Relaxed structures: Cu3Sn with Fe on 6 of 30 Cu sites and Zn on 5 of 10 Sn sites

The cell and atoms relaxed within their starting symmetry. The learned potential PET-MAD chose the sites of any additives.

The crystal (Cu24Fe6Sn5Zn5), relaxed in r2SCAN:
{"group": "Amm2", "cell": {"a": 4.258, "b": 5.282, "c": 46.313}, "sites": [["Cu", "2a", 0, 0, 0.6761], ["Cu", "2a", 0, 0, 0.7695], ["Cu", "2a", 0, 0, 0.8663], ["Cu", "2a", 0, 0, 0.9629], ["Cu", "2b", 0.5, 0, 0.0241], ["Cu", "2b", 0.5, 0, 0.2376], ["Cu", "2b", 0.5, 0, 0.3305], ["Cu", "2b", 0.5, 0, 0.4302], ["Cu", "4d", 0, 0.243, 0.8162], ["Cu", "4d", 0, 0.2432, 0.9156], ["Cu", "4d", 0, 0.247, 0.0094], ["Cu", "4d", 0, 0.2493, 0.2228], ["Cu", "4e", 0.5, 0.2394, 0.8829], ["Cu", "4e", 0.5, 0.2476, 0.7848], ["Cu", "4e", 0.5, 0.2486, 0.9775], ["Cu", "4e", 0.5, 0.2486, 0.6908], ["Fe", "2a", 0, 0, 0.5727], ["Fe", "2b", 0.5, 0, 0.1281], ["Fe", "4d", 0, 0.2498, 0.1171], ["Fe", "4e", 0.5, 0.2486, 0.0835], ["Sn", "2a", 0, 0, 0.0621], ["Sn", "2a", 0, 0, 0.1697], ["Sn", "2a", 0, 0, 0.3659], ["Sn", "2b", 0.5, 0, 0.5312], ["Sn", "2b", 0.5, 0, 0.6385], ["Zn", "2a", 0, 0, 0.2699], ["Zn", "2a", 0, 0, 0.462], ["Zn", "2b", 0.5, 0, 0.7376], ["Zn", "2b", 0.5, 0, 0.833], ["Zn", "2b", 0.5, 0, 0.9306]]}
